Relaxed structures from a DFT study of Mg on Ru's site at the coherent twin boundary on (10-11) in Ru (P63/mmc)

They can include metastable forms and reference structures, such as a clean host or a free molecule. Learned potentials proposed many of the starting structures, and made any amorphous part.

A guest at one site (MgRu251), relaxed in r2SCAN:
252
Lattice="0 -9.7272 0 9.465 4.8636 0 0 0 37.0777" pbc="T T T"
Ru 0.008 -4.659 0.805
Ru 5.401 -4.659 0.805
Ru 8.11 -4.653 0.801
Ru 2.704 -4.588 0.819
Ru 1.34 0.172 0.787
Ru 4.068 0.172 0.787
Ru 6.764 0.211 0.801
Mg 2.704 -7.263 1.143
Ru 1.345 -2.403 1.147
Ru 4.064 -2.403 1.147
Ru 6.771 -2.408 1.147
Ru 9.43 -2.401 1.141
Ru 5.443 2.462 1.141
Ru 8.102 2.455 1.147
Ru 0 -0.92 2.848
Ru 2.704 -0.895 2.849
Ru 5.408 -0.92 2.848
Ru 6.764 -5.765 2.858
Ru 1.342 -5.731 2.887
Ru 4.067 -5.731 2.887
Ru 8.11 -0.902 2.858
Ru 1.34 -8.403 3.233
Ru 2.704 -3.535 3.196
Ru 5.414 -3.518 3.207
Ru 8.118 -3.526 3.199
Ru 4.068 1.325 3.233
Ru 6.755 1.338 3.199
Ru 9.459 1.345 3.207
Ru 2.704 -6.902 4.913
Ru 5.41 -6.901 4.928
Ru 1.352 -2.039 4.926
Ru 4.057 -2.039 4.926
Ru 6.761 -2.037 4.928
Ru 9.464 -2.038 4.928
Ru 8.112 2.827 4.928
Ru 0.004 -9.511 5.235
Ru 6.76 -4.658 5.247
Ru 2.704 0.196 5.237
Ru 5.405 0.216 5.235
Ru 8.113 0.206 5.247
Ru 1.35 -4.648 5.257
Ru 4.059 -4.648 5.257
Ru 1.352 -8.025 6.947
Ru -0.001 -3.166 6.945
Ru 2.704 -3.174 6.941
Ru 5.409 -3.166 6.945
Ru 8.111 -3.167 6.945
Ru 4.056 1.702 6.947
Ru 6.762 1.696 6.945
Ru 2.704 -5.759 7.326
Ru 5.41 -5.744 7.335
Ru 1.351 -0.874 7.34
Ru 4.058 -0.874 7.34
Ru 6.761 -0.878 7.338
Ru 9.463 -0.881 7.335
Ru 8.112 3.985 7.338
Ru 0.001 -9.179 9.219
Ru 1.353 -6.939 9.223
Ru 4.056 -6.939 9.223
Ru 1.352 -4.315 9.224
Ru 4.056 -4.315 9.224
Ru 6.76 -4.316 9.222
Ru 0 -2.074 9.22
Ru 2.704 -2.075 9.218
Ru 5.409 -2.074 9.22
Ru 8.113 -2.077 9.221
Ru 2.704 0.546 9.217
Ru 5.408 0.548 9.219
Ru 8.113 0.548 9.222
Ru 6.761 2.787 9.221
Ru 0 -5.746 11.107
Ru 2.704 -5.744 11.105
Ru 5.409 -5.746 11.107
Ru 1.353 -0.883 11.108
Ru 4.056 -0.883 11.108
Ru 6.761 -0.883 11.107
Ru 8.113 3.98 11.107
Ru 1.352 -8.032 11.498
Ru 0.001 -3.168 11.495
Ru 2.704 -3.167 11.496
Ru 5.408 -3.168 11.495
Ru 8.113 -3.168 11.497
Ru 4.057 1.695 11.498
Ru 6.761 1.695 11.497
Ru 0 -9.522 13.195
Ru 1.352 -4.659 13.196
Ru 4.056 -4.659 13.196
Ru 6.76 -4.659 13.196
Ru 2.704 0.205 13.195
Ru 5.409 0.205 13.195
Ru 8.113 0.204 13.196
Ru 0 -6.906 13.516
Ru 2.704 -6.905 13.516
Ru 5.408 -6.906 13.516
Ru 1.352 -2.042 13.516
Ru 4.057 -2.042 13.516
Ru 6.761 -2.042 13.516
Ru 8.113 2.822 13.516
Ru 1.352 -8.392 15.237
Ru 0 -3.528 15.236
Ru 2.704 -3.528 15.236
Ru 5.408 -3.528 15.236
Ru 8.113 -3.528 15.236
Ru 4.057 1.336 15.237
Ru 6.761 1.335 15.236
Ru 1.352 -5.77 15.583
Ru 4.057 -5.77 15.583
Ru 6.761 -5.77 15.583
Ru 0 -0.907 15.582
Ru 2.704 -0.907 15.582
Ru 5.408 -0.907 15.582
Ru 8.113 -0.907 15.583
Ru 0 -7.266 17.289
Ru 2.704 -7.265 17.289
Ru 1.352 -2.402 17.289
Ru 4.057 -2.402 17.289
Ru 6.761 -2.402 17.289
Ru 5.408 2.462 17.289
Ru 8.113 2.461 17.289
Ru 0 -4.647 17.63
Ru 2.704 -4.647 17.63
Ru 5.409 -4.647 17.63
Ru 8.113 -4.647 17.63
Ru 1.352 0.217 17.63
Ru 4.056 0.217 17.63
Ru 6.761 0.217 17.63
Ru 1.352 -6.138 19.343
Ru 4.057 -6.138 19.343
Ru 6.761 -6.138 19.343
Ru 0 -1.274 19.343
Ru 2.704 -1.274 19.343
Ru 5.408 -1.274 19.343
Ru 8.113 -1.274 19.343
Ru 0 -8.382 19.684
Ru 1.352 -3.518 19.684
Ru 4.056 -3.518 19.684
Ru 6.761 -3.518 19.684
Ru 2.704 1.345 19.684
Ru 5.408 1.345 19.684
Ru 8.113 1.345 19.684
Ru 0 -5.014 21.39
Ru 2.704 -5.014 21.39
Ru 5.409 -5.014 21.39
Ru 8.113 -5.014 21.39
Ru 1.352 -0.15 21.39
Ru 4.056 -0.15 21.39
Ru 6.761 -0.15 21.39
Ru 1.352 -7.256 21.737
Ru 4.056 -7.256 21.737
Ru 0 -2.393 21.737
Ru 2.704 -2.393 21.737
Ru 5.409 -2.393 21.737
Ru 8.113 -2.392 21.737
Ru 6.761 2.471 21.737
Ru 0 -8.743 23.457
Ru 1.352 -3.879 23.457
Ru 4.056 -3.879 23.457
Ru 6.761 -3.879 23.457
Ru 2.704 0.985 23.457
Ru 5.408 0.984 23.457
Ru 8.113 0.985 23.457
Ru 0 -6.126 23.778
Ru 2.704 -6.125 23.777
Ru 5.409 -6.126 23.778
Ru 1.352 -1.262 23.778
Ru 4.056 -1.262 23.778
Ru 6.761 -1.261 23.777
Ru 8.112 3.602 23.777
Ru 1.353 -7.616 25.476
Ru 4.056 -7.616 25.476
Ru -0.001 -2.753 25.476
Ru 2.704 -2.752 25.476
Ru 5.409 -2.753 25.476
Ru 8.113 -2.752 25.476
Ru 6.76 2.111 25.476
Ru 1.352 -5.037 25.866
Ru 4.056 -5.037 25.866
Ru 6.761 -5.038 25.866
Ru 0 -0.175 25.867
Ru 2.704 -0.175 25.867
Ru 5.408 -0.175 25.867
Ru 8.113 -0.174 25.866
Ru 1.352 -8.709 27.752
Ru -0.001 -6.469 27.754
Ru 2.704 -6.468 27.751
Ru 5.409 -6.469 27.754
Ru 0 -3.844 27.753
Ru 2.704 -3.845 27.752
Ru 5.408 -3.844 27.753
Ru 8.112 -3.845 27.752
Ru 1.353 -1.605 27.751
Ru 4.056 -1.605 27.751
Ru 6.761 -1.604 27.751
Ru 4.057 1.018 27.752
Ru 6.761 1.019 27.752
Ru 8.113 3.26 27.751
Ru 1.351 -5.04 29.638
Ru 4.057 -5.04 29.638
Ru 6.761 -5.04 29.637
Ru 0 -0.174 29.639
Ru 2.704 -0.178 29.637
Ru 5.408 -0.174 29.639
Ru 8.113 -0.177 29.637
Ru 1.351 -7.618 30.028
Ru 4.057 -7.618 30.028
Ru 0.001 -2.756 30.031
Ru 2.704 -2.756 30.028
Ru 5.408 -2.756 30.031
Ru 8.112 -2.752 30.027
Ru 6.762 2.111 30.027
Ru 2.704 -6.13 31.726
Ru 5.41 -6.127 31.729
Ru 1.352 -1.266 31.724
Ru 4.056 -1.266 31.724
Ru 6.762 -1.266 31.729
Ru 9.463 -1.263 31.729
Ru 8.112 3.598 31.729
Ru 1.351 -3.885 32.044
Ru 4.057 -3.885 32.044
Ru 6.76 -3.88 32.048
Ru 9.462 -3.883 32.048
Ru 5.411 0.981 32.048
Ru 8.114 0.983 32.048
Ru 2.704 0.988 32.05
Ru 1.351 -7.267 33.762
Ru 4.058 -7.267 33.762
Ru 2.704 -2.395 33.767
Ru 5.41 -2.39 33.773
Ru 8.111 -2.396 33.769
Ru 6.763 2.467 33.769
Ru 9.464 2.473 33.773
Ru 0.01 -5.025 34.123
Ru 2.704 -5.007 34.126
Ru 5.398 -5.025 34.123
Ru 8.115 -5.012 34.115
Ru 1.343 -0.162 34.106
Ru 4.065 -0.162 34.106
Ru 6.759 -0.149 34.115
Ru 0.008 -8.383 35.832
Ru 1.35 -3.518 35.826
Ru 4.059 -3.518 35.826
Ru 6.762 -3.523 35.824
Ru 2.704 1.305 35.785
Ru 5.401 1.344 35.832
Ru 8.111 1.34 35.824
Ru 1.333 -6.132 36.138
Ru 4.076 -6.132 36.138
Ru 6.757 -6.143 36.164
Ru 2.704 -1.265 36.173
Ru 5.413 -1.283 36.158
Ru 8.117 -1.28 36.164
Ru 9.46 3.58 36.158

A guest at one site (MgRu251), relaxed in r2SCAN:
252
Lattice="0 -9.7272 0 9.465 4.8636 0 0 0 37.0777" pbc="T T T"
Ru 2.712 -4.647 0.802
Ru 5.419 -4.642 0.803
Ru 8.08 -4.649 0.808
Mg 1.352 0.214 0.804
Ru 4.09 0.214 0.808
Ru 6.751 0.222 0.803
Ru 9.458 0.216 0.802
Ru 1.352 -2.46 1.13
Ru 4.049 -2.392 1.146
Ru 6.759 -2.397 1.148
Ru 5.411 2.466 1.148
Ru 8.121 2.472 1.146
Ru 2.716 -7.223 1.163
Ru 9.453 -2.359 1.163
Ru 1.352 -5.78 2.847
Ru 4.061 -5.763 2.863
Ru 6.764 -5.767 2.856
Ru 2.724 -0.915 2.884
Ru 5.406 -0.903 2.856
Ru 8.108 -0.9 2.863
Ru 9.446 3.948 2.884
Ru 1.352 -8.353 3.241
Ru 2.706 -3.53 3.2
Ru 5.41 -3.524 3.202
Ru 8.121 -3.53 3.194
Ru 4.048 1.333 3.194
Ru 6.759 1.339 3.202
Ru 9.463 1.333 3.2
Ru 2.713 -6.896 4.934
Ru 5.405 -6.908 4.924
Ru 1.352 -2.051 4.914
Ru 4.045 -2.032 4.917
Ru 6.765 -2.044 4.924
Ru 9.456 -2.032 4.934
Ru 8.124 2.832 4.917
Ru 1.352 -4.659 5.247
Ru 4.058 -4.662 5.241
Ru 6.758 -4.657 5.245
Ru 5.411 0.206 5.245
Ru 8.111 0.202 5.241
Ru 0 -9.513 5.251
Ru 2.704 0.214 5.251
Ru 1.352 -8.036 6.943
Ru -0.001 -3.164 6.949
Ru 2.705 -3.164 6.949
Ru 5.407 -3.168 6.944
Ru 8.11 -3.167 6.944
Ru 4.059 1.696 6.944
Ru 6.762 1.695 6.944
Ru 0 -5.742 7.338
Ru 2.704 -5.742 7.338
Ru 5.41 -5.745 7.333
Ru 1.352 -0.88 7.339
Ru 4.058 -0.885 7.333
Ru 6.759 -0.881 7.333
Ru 8.111 3.978 7.333
Ru 0.001 -9.178 9.222
Ru 1.352 -6.937 9.22
Ru 4.056 -6.94 9.22
Ru 1.352 -4.314 9.222
Ru 4.056 -4.314 9.215
Ru 6.76 -4.317 9.224
Ru 2.705 -2.075 9.222
Ru 5.41 -2.075 9.22
Ru 8.113 -2.076 9.22
Ru 2.703 0.549 9.222
Ru 5.409 0.547 9.224
Ru 8.113 0.549 9.215
Ru 6.759 2.788 9.22
Ru 9.464 2.789 9.222
Ru 0 -5.747 11.108
Ru 2.704 -5.747 11.108
Ru 5.409 -5.747 11.107
Ru 1.352 -0.882 11.106
Ru 4.057 -0.881 11.106
Ru 6.761 -0.884 11.107
Ru 8.112 3.983 11.106
Ru 1.352 -8.032 11.496
Ru 0 -3.168 11.497
Ru 2.704 -3.168 11.497
Ru 5.408 -3.169 11.496
Ru 8.112 -3.167 11.497
Ru 4.057 1.697 11.497
Ru 6.761 1.694 11.496
Ru 0 -9.522 13.195
Ru 1.352 -4.658 13.196
Ru 4.056 -4.658 13.195
Ru 6.76 -4.659 13.196
Ru 2.704 0.205 13.195
Ru 5.409 0.205 13.196
Ru 8.113 0.205 13.195
Ru 0 -6.905 13.516
Ru 2.704 -6.905 13.516
Ru 5.409 -6.905 13.516
Ru 1.352 -2.042 13.516
Ru 4.057 -2.041 13.516
Ru 6.761 -2.042 13.516
Ru 8.113 2.822 13.516
Ru 1.352 -8.392 15.236
Ru 0 -3.528 15.236
Ru 2.704 -3.528 15.236
Ru 5.409 -3.528 15.237
Ru 8.113 -3.528 15.236
Ru 4.056 1.336 15.236
Ru 6.76 1.335 15.237
Ru 1.352 -5.77 15.583
Ru 4.057 -5.77 15.582
Ru 6.761 -5.77 15.583
Ru 0 -0.907 15.583
Ru 2.704 -0.907 15.583
Ru 5.409 -0.907 15.583
Ru 8.113 -0.906 15.582
Ru 0 -7.266 17.289
Ru 2.704 -7.266 17.289
Ru 1.352 -2.402 17.289
Ru 4.056 -2.402 17.289
Ru 6.761 -2.402 17.289
Ru 5.409 2.461 17.289
Ru 8.113 2.462 17.289
Ru 0 -4.647 17.63
Ru 2.704 -4.647 17.63
Ru 5.408 -4.647 17.63
Ru 8.113 -4.646 17.63
Ru 1.352 0.217 17.63
Ru 4.056 0.217 17.63
Ru 6.761 0.217 17.63
Ru 1.352 -6.137 19.343
Ru 4.056 -6.137 19.343
Ru 6.761 -6.137 19.343
Ru 0 -1.274 19.343
Ru 2.704 -1.274 19.343
Ru 5.409 -1.274 19.343
Ru 8.113 -1.274 19.343
Ru 0 -8.382 19.684
Ru 1.352 -3.518 19.684
Ru 4.056 -3.519 19.684
Ru 6.761 -3.518 19.684
Ru 2.704 1.345 19.684
Ru 5.409 1.345 19.684
Ru 8.113 1.345 19.684
Ru 0 -5.014 21.39
Ru 2.704 -5.014 21.39
Ru 5.409 -5.014 21.39
Ru 8.113 -5.014 21.39
Ru 1.352 -0.15 21.391
Ru 4.056 -0.15 21.39
Ru 6.761 -0.15 21.39
Ru 1.352 -7.256 21.737
Ru 4.056 -7.256 21.737
Ru 0 -2.393 21.737
Ru 2.704 -2.393 21.737
Ru 5.409 -2.392 21.737
Ru 8.113 -2.393 21.737
Ru 6.761 2.471 21.737
Ru 0 -8.742 23.457
Ru 1.352 -3.879 23.457
Ru 4.056 -3.879 23.457
Ru 6.761 -3.879 23.457
Ru 2.704 0.985 23.457
Ru 5.408 0.985 23.457
Ru 8.113 0.985 23.457
Ru 0 -6.125 23.777
Ru 2.704 -6.125 23.777
Ru 5.408 -6.125 23.777
Ru 1.352 -1.262 23.778
Ru 4.057 -1.262 23.778
Ru 6.761 -1.262 23.777
Ru 8.113 3.601 23.778
Ru 1.352 -7.616 25.476
Ru 4.056 -7.617 25.476
Ru 0 -2.753 25.476
Ru 2.705 -2.753 25.476
Ru 5.409 -2.752 25.476
Ru 8.113 -2.753 25.476
Ru 6.761 2.112 25.476
Ru 1.352 -5.037 25.867
Ru 4.056 -5.039 25.867
Ru 6.76 -5.038 25.866
Ru 0 -0.175 25.866
Ru 2.704 -0.175 25.866
Ru 5.409 -0.175 25.866
Ru 8.113 -0.175 25.867
Ru 4.056 -1.606 27.75
Ru 8.113 3.258 27.75
Ru 1.352 -8.708 27.753
Ru -0.001 -6.469 27.753
Ru 2.705 -6.469 27.753
Ru 5.408 -6.468 27.752
Ru 0 -3.845 27.752
Ru 2.704 -3.845 27.752
Ru 5.408 -3.845 27.752
Ru 8.113 -3.846 27.753
Ru 1.352 -1.604 27.753
Ru 6.761 -1.605 27.752
Ru 4.057 1.018 27.753
Ru 6.761 1.019 27.752
Ru 1.352 -5.039 29.64
Ru 4.056 -5.041 29.639
Ru 6.76 -5.039 29.637
Ru 0.001 -0.176 29.637
Ru 2.704 -0.176 29.637
Ru 5.409 -0.175 29.637
Ru 8.113 -0.178 29.639
Ru 1.352 -7.616 30.029
Ru 4.056 -7.619 30.029
Ru 0.001 -2.754 30.029
Ru 2.704 -2.754 30.029
Ru 5.41 -2.756 30.028
Ru 8.113 -2.755 30.029
Ru 6.759 2.108 30.028
Ru 2.706 -6.133 31.723
Ru 5.408 -6.129 31.725
Ru 1.352 -1.256 31.734
Ru 4.058 -1.267 31.727
Ru 6.762 -1.266 31.725
Ru 9.463 -1.269 31.723
Ru 8.111 3.597 31.727
Ru -0.001 -8.751 32.046
Ru 4.057 -3.884 32.047
Ru 6.76 -3.882 32.048
Ru 2.705 0.976 32.046
Ru 5.409 0.981 32.048
Ru 8.112 0.98 32.047
Ru 1.352 -3.876 32.05
Ru 4.052 -7.269 33.779
Ru 1.352 -7.249 33.777
Ru 2.707 -2.403 33.757
Ru 5.407 -2.395 33.767
Ru 8.118 -2.406 33.779
Ru 6.762 2.469 33.767
Ru 9.463 2.461 33.757
Ru 0 -5.017 34.115
Ru 2.705 -5.017 34.115
Ru 5.409 -5.02 34.112
Ru 8.112 -5.02 34.112
Ru 1.352 -0.157 34.126
Ru 4.057 -0.156 34.112
Ru 6.76 -0.156 34.112
Ru 1.352 -3.514 35.831
Ru 4.062 -3.529 35.82
Ru 6.768 -3.522 35.827
Ru 9.451 -3.51 35.792
Ru 5.402 1.341 35.827
Ru 8.107 1.334 35.82
Ru 2.718 1.353 35.792
Ru 2.715 -1.317 36.135
Ru 9.454 3.546 36.135
Ru 1.352 -6.152 36.172
Ru 4.056 -6.126 36.172
Ru 6.757 -6.145 36.163
Ru 5.412 -1.281 36.163
Ru 8.113 -1.263 36.172
